Relaxed structures from a DFT study of CH3CH2CH2CH3 adsorbed on Ni(111)

They can include metastable forms and reference structures, such as a clean host or a free molecule. Learned potentials proposed many of the starting structures, and made any amorphous part.

A slab (C4H10Ni64, net moment 39.6 μB), relaxed in rev-vdW-DF2 with the first 32 atoms held:
78
Lattice="9.8909 0 0 -4.9455 8.5658 0 0 0 25" pbc="T T F"
Ni 0 0 6
Ni 2.473 0 6
Ni 4.946 0 6
Ni 7.418 0 6
Ni -1.236 2.141 6
Ni 1.236 2.141 6
Ni 3.709 2.141 6
Ni 6.182 2.141 6
Ni -2.473 4.283 6
Ni 0 4.283 6
Ni 2.473 4.283 6
Ni 4.946 4.283 6
Ni -3.709 6.424 6
Ni -1.236 6.424 6
Ni 1.236 6.424 6
Ni 3.709 6.424 6
Ni 0 1.428 8.019
Ni 2.473 1.428 8.019
Ni 4.946 1.428 8.019
Ni 7.418 1.428 8.019
Ni -1.236 3.569 8.019
Ni 1.236 3.569 8.019
Ni 3.709 3.569 8.019
Ni 6.182 3.569 8.019
Ni -2.473 5.71 8.019
Ni 0 5.71 8.019
Ni 2.473 5.71 8.019
Ni 4.946 5.71 8.019
Ni -3.709 7.852 8.019
Ni -1.236 7.852 8.019
Ni 1.236 7.852 8.019
Ni 3.709 7.852 8.019
Ni 1.24 0.712 10.032
Ni 3.713 0.712 10.032
Ni 6.186 0.712 10.034
Ni 8.657 0.712 10.034
Ni 0.003 2.853 10.033
Ni 2.476 2.853 10.032
Ni 4.949 2.852 10.032
Ni 7.421 2.853 10.037
Ni -1.233 4.994 10.033
Ni 1.24 4.994 10.031
Ni 3.712 4.994 10.03
Ni 6.186 4.994 10.031
Ni -2.469 7.136 10.033
Ni 0.004 7.136 10.031
Ni 2.476 7.136 10.031
Ni 4.948 7.136 10.031
Ni -1.228 2.14 12.034
Ni 1.241 2.139 12.031
Ni 3.709 2.139 12.03
Ni 6.179 2.139 12.036
Ni -2.469 4.286 12.031
Ni 0.005 4.282 12.029
Ni 2.475 4.281 12.031
Ni 4.945 4.283 12.024
Ni -3.707 6.425 12.028
Ni -1.233 6.424 12.03
Ni 1.238 6.42 12.029
Ni 3.713 6.42 12.027
Ni -4.939 8.562 12.026
Ni -2.47 8.564 12.032
Ni 0 8.562 12.028
Ni 2.475 8.559 12.032
H 6.146 2.181 14.409
H 8.625 2.059 14.497
H 2.375 8.447 14.496
H -2.447 4.359 14.554
C 6.684 2.475 15.342
H 5.843 4.494 15.316
C 7.883 0.228 15.386
C 8.023 1.745 15.38
C 6.819 3.991 15.391
H 3.915 8.289 15.371
H 6.043 2.121 16.169
H 8.6 2.077 16.262
H 7.304 4.319 16.324
H 2.383 8.445 16.271

A slab (C4H10Ni64, net moment 39.6 μB), relaxed in rev-vdW-DF2 with the first 32 atoms held:
78
Lattice="9.8909 0 0 -4.9455 8.5658 0 0 0 25" pbc="T T F"
Ni 0 0 6
Ni 2.473 0 6
Ni 4.946 0 6
Ni 7.418 0 6
Ni -1.236 2.141 6
Ni 1.236 2.141 6
Ni 3.709 2.141 6
Ni 6.182 2.141 6
Ni -2.473 4.283 6
Ni 0 4.283 6
Ni 2.473 4.283 6
Ni 4.946 4.283 6
Ni -3.709 6.424 6
Ni -1.236 6.424 6
Ni 1.236 6.424 6
Ni 3.709 6.424 6
Ni 0 1.428 8.019
Ni 2.473 1.428 8.019
Ni 4.946 1.428 8.019
Ni 7.418 1.428 8.019
Ni -1.236 3.569 8.019
Ni 1.236 3.569 8.019
Ni 3.709 3.569 8.019
Ni 6.182 3.569 8.019
Ni -2.473 5.71 8.019
Ni 0 5.71 8.019
Ni 2.473 5.71 8.019
Ni 4.946 5.71 8.019
Ni -3.709 7.852 8.019
Ni -1.236 7.852 8.019
Ni 1.236 7.852 8.019
Ni 3.709 7.852 8.019
Ni 1.24 0.712 10.033
Ni 3.712 0.711 10.032
Ni 6.185 0.712 10.033
Ni 8.658 0.712 10.033
Ni 0.004 2.854 10.037
Ni 2.475 2.854 10.034
Ni 4.949 2.854 10.03
Ni 7.422 2.853 10.031
Ni -1.232 4.995 10.032
Ni 1.24 4.994 10.034
Ni 3.712 4.995 10.031
Ni 6.185 4.996 10.03
Ni -2.469 7.136 10.032
Ni 0.003 7.136 10.032
Ni 2.477 7.136 10.032
Ni 4.95 7.136 10.031
Ni 1.242 2.135 12.035
Ni 3.716 2.138 12.026
Ni 6.183 2.139 12.028
Ni 8.653 2.136 12.031
Ni -2.473 4.283 12.024
Ni 0.001 4.286 12.035
Ni 2.48 4.284 12.031
Ni 4.951 4.281 12.027
Ni -3.706 6.423 12.031
Ni -1.234 6.425 12.03
Ni 1.24 6.426 12.029
Ni 3.713 6.425 12.029
Ni -4.942 8.562 12.029
Ni -2.468 8.563 12.03
Ni 0.003 8.564 12.032
Ni 2.475 8.563 12.03
H -0.039 4.287 14.424
H 8.587 2.088 14.543
H 1.279 2.184 14.476
H 2.542 4.388 14.51
H 7.689 3.408 15.324
C -0.029 3.661 15.348
C -1.286 2.802 15.39
C 1.261 2.849 15.37
H 3.435 3.104 15.358
C 2.517 3.711 15.387
H 1.256 2.168 16.24
H -0.031 4.381 16.186
H 8.558 2.206 16.315
H 2.554 4.348 16.285

A slab (C4H10Ni64, net moment 39.6 μB), relaxed in rev-vdW-DF2 with the first 32 atoms held:
78
Lattice="9.8909 0 0 -4.9455 8.5658 0 0 0 25" pbc="T T F"
Ni 0 0 6
Ni 2.473 0 6
Ni 4.946 0 6
Ni 7.418 0 6
Ni -1.236 2.141 6
Ni 1.236 2.141 6
Ni 3.709 2.141 6
Ni 6.182 2.141 6
Ni -2.473 4.283 6
Ni 0 4.283 6
Ni 2.473 4.283 6
Ni 4.946 4.283 6
Ni -3.709 6.424 6
Ni -1.236 6.424 6
Ni 1.236 6.424 6
Ni 3.709 6.424 6
Ni 0 1.428 8.019
Ni 2.473 1.428 8.019
Ni 4.946 1.428 8.019
Ni 7.418 1.428 8.019
Ni -1.236 3.569 8.019
Ni 1.236 3.569 8.019
Ni 3.709 3.569 8.019
Ni 6.182 3.569 8.019
Ni -2.473 5.71 8.019
Ni 0 5.71 8.019
Ni 2.473 5.71 8.019
Ni 4.946 5.71 8.019
Ni -3.709 7.852 8.019
Ni -1.236 7.852 8.019
Ni 1.236 7.852 8.019
Ni 3.709 7.852 8.019
Ni 1.24 0.711 10.034
Ni 3.713 0.712 10.031
Ni 6.185 0.712 10.031
Ni 8.658 0.712 10.033
Ni 0.003 2.853 10.032
Ni 2.477 2.853 10.03
Ni 4.95 2.853 10.03
Ni 7.421 2.853 10.032
Ni -1.233 4.995 10.033
Ni 1.24 4.995 10.033
Ni 3.713 4.995 10.032
Ni 6.186 4.995 10.032
Ni -2.47 7.136 10.034
Ni 0.003 7.137 10.032
Ni 2.476 7.136 10.033
Ni 4.949 7.136 10.037
Ni -0.001 0.003 12.035
Ni 2.48 0 12.031
Ni 7.419 -0.001 12.029
Ni -1.234 2.142 12.03
Ni 1.24 2.144 12.025
Ni 3.713 2.142 12.027
Ni 6.185 2.14 12.031
Ni -2.468 4.28 12.03
Ni 0.003 4.281 12.032
Ni 2.474 4.28 12.028
Ni 4.949 4.278 12.024
Ni -3.703 6.418 12.035
Ni -1.23 6.421 12.029
Ni 1.237 6.422 12.03
Ni 3.706 6.421 12.032
Ni 0.005 8.564 12.029
H 0.05 0.029 14.448
H 2.587 0.002 14.522
H 3.603 6.419 14.519
H 6.141 6.391 14.453
H 1.921 1.434 15.34
H 4.266 4.989 15.343
C 1.978 0.336 15.386
C 4.209 6.087 15.386
C 5.589 6.732 15.36
C -4.347 8.257 15.357
H -0.006 0.046 16.211
H 6.19 6.379 16.217
H 2.532 0.057 16.297
H 3.652 6.368 16.293

A slab (C4H10Ni64, net moment 39.6 μB), relaxed in rev-vdW-DF2 with the first 32 atoms held:
78
Lattice="9.8909 0 0 -4.9455 8.5658 0 0 0 25" pbc="T T F"
Ni 0 0 6
Ni 2.473 0 6
Ni 4.946 0 6
Ni 7.418 0 6
Ni -1.236 2.141 6
Ni 1.236 2.141 6
Ni 3.709 2.141 6
Ni 6.182 2.141 6
Ni -2.473 4.283 6
Ni 0 4.283 6
Ni 2.473 4.283 6
Ni 4.946 4.283 6
Ni -3.709 6.424 6
Ni -1.236 6.424 6
Ni 1.236 6.424 6
Ni 3.709 6.424 6
Ni 0 1.428 8.019
Ni 2.473 1.428 8.019
Ni 4.946 1.428 8.019
Ni 7.418 1.428 8.019
Ni -1.236 3.569 8.019
Ni 1.236 3.569 8.019
Ni 3.709 3.569 8.019
Ni 6.182 3.569 8.019
Ni -2.473 5.71 8.019
Ni 0 5.71 8.019
Ni 2.473 5.71 8.019
Ni 4.946 5.71 8.019
Ni -3.709 7.852 8.019
Ni -1.236 7.852 8.019
Ni 1.236 7.852 8.019
Ni 3.709 7.852 8.019
Ni 1.24 0.711 10.033
Ni 3.713 0.712 10.033
Ni 6.186 0.712 10.033
Ni 8.658 0.711 10.032
Ni 0.004 2.854 10.03
Ni 2.477 2.853 10.031
Ni 4.949 2.853 10.037
Ni 7.421 2.853 10.034
Ni -1.233 4.995 10.031
Ni 1.24 4.995 10.03
Ni 3.713 4.995 10.032
Ni 6.186 4.994 10.034
Ni -2.469 7.136 10.032
Ni 0.004 7.136 10.031
Ni 2.476 7.136 10.032
Ni 4.949 7.136 10.033
Ni -1.229 2.137 12.025
Ni 1.237 2.139 12.028
Ni 3.708 2.136 12.032
Ni 6.187 2.134 12.035
Ni -2.466 4.284 12.031
Ni 0.006 4.281 12.027
Ni 2.473 4.283 12.024
Ni 4.947 4.286 12.035
Ni -3.706 6.426 12.029
Ni -1.232 6.424 12.029
Ni 1.239 6.423 12.031
Ni 3.712 6.425 12.03
Ni -4.942 8.564 12.032
Ni -2.471 8.562 12.03
Ni 0.003 8.561 12.029
Ni 2.478 8.562 12.03
H 6.22 2.155 14.447
H 4.923 4.27 14.447
H 3.637 2.08 14.527
H -2.385 4.344 14.525
H -1.502 3.032 15.338
H 2.755 3.394 15.34
C 3.665 2.777 15.388
C 6.213 2.799 15.356
C 4.93 3.625 15.357
C 7.478 3.647 15.387
H 6.204 2.099 16.21
H 4.94 4.326 16.21
H 3.618 2.163 16.301
H -2.365 4.263 16.299

A slab (C4H10Ni64, net moment 39.6 μB), relaxed in rev-vdW-DF2 with the first 32 atoms held:
78
Lattice="9.8909 0 0 -4.9455 8.5658 0 0 0 25" pbc="T T F"
Ni 0 0 6
Ni 2.473 0 6
Ni 4.946 0 6
Ni 7.418 0 6
Ni -1.236 2.141 6
Ni 1.236 2.141 6
Ni 3.709 2.141 6
Ni 6.182 2.141 6
Ni -2.473 4.283 6
Ni 0 4.283 6
Ni 2.473 4.283 6
Ni 4.946 4.283 6
Ni -3.709 6.424 6
Ni -1.236 6.424 6
Ni 1.236 6.424 6
Ni 3.709 6.424 6
Ni 0 1.428 8.019
Ni 2.473 1.428 8.019
Ni 4.946 1.428 8.019
Ni 7.418 1.428 8.019
Ni -1.236 3.569 8.019
Ni 1.236 3.569 8.019
Ni 3.709 3.569 8.019
Ni 6.182 3.569 8.019
Ni -2.473 5.71 8.019
Ni 0 5.71 8.019
Ni 2.473 5.71 8.019
Ni 4.946 5.71 8.019
Ni -3.709 7.852 8.019
Ni -1.236 7.852 8.019
Ni 1.236 7.852 8.019
Ni 3.709 7.852 8.019
Ni 1.241 0.711 10.03
Ni 3.712 0.712 10.032
Ni 6.185 0.712 10.032
Ni 8.659 0.711 10.03
Ni 0.004 2.854 10.032
Ni 2.477 2.854 10.032
Ni 4.949 2.853 10.033
Ni 7.421 2.853 10.032
Ni -1.233 4.995 10.033
Ni 1.24 4.995 10.037
Ni 3.712 4.995 10.034
Ni 6.185 4.995 10.032
Ni -2.469 7.137 10.031
Ni 0.004 7.136 10.033
Ni 2.476 7.135 10.034
Ni 4.949 7.136 10.031
Ni 0.004 0 12.027
Ni 4.948 0.001 12.03
Ni 7.421 0.003 12.025
Ni -1.235 2.138 12.028
Ni 1.24 2.136 12.025
Ni 3.713 2.138 12.031
Ni 6.184 2.14 12.032
Ni -2.472 4.281 12.03
Ni -0.003 4.279 12.032
Ni 2.479 4.277 12.034
Ni 4.951 4.28 12.03
Ni -3.704 6.423 12.029
Ni -1.236 6.424 12.029
Ni 1.236 6.427 12.036
Ni 3.717 6.424 12.031
Ni -2.47 8.564 12.031
H 1.281 6.456 14.426
H -0.112 4.282 14.505
H 2.426 4.253 14.472
H 3.817 6.431 14.535
C 1.818 6.129 15.347
H 3.139 7.873 15.325
H 0.539 2.862 15.355
C 0.483 3.96 15.384
C 1.863 4.605 15.367
C 3.197 6.776 15.386
H 2.453 4.262 16.237
H 1.202 6.495 16.188
H -0.086 4.253 16.28
H 3.738 6.509 16.307
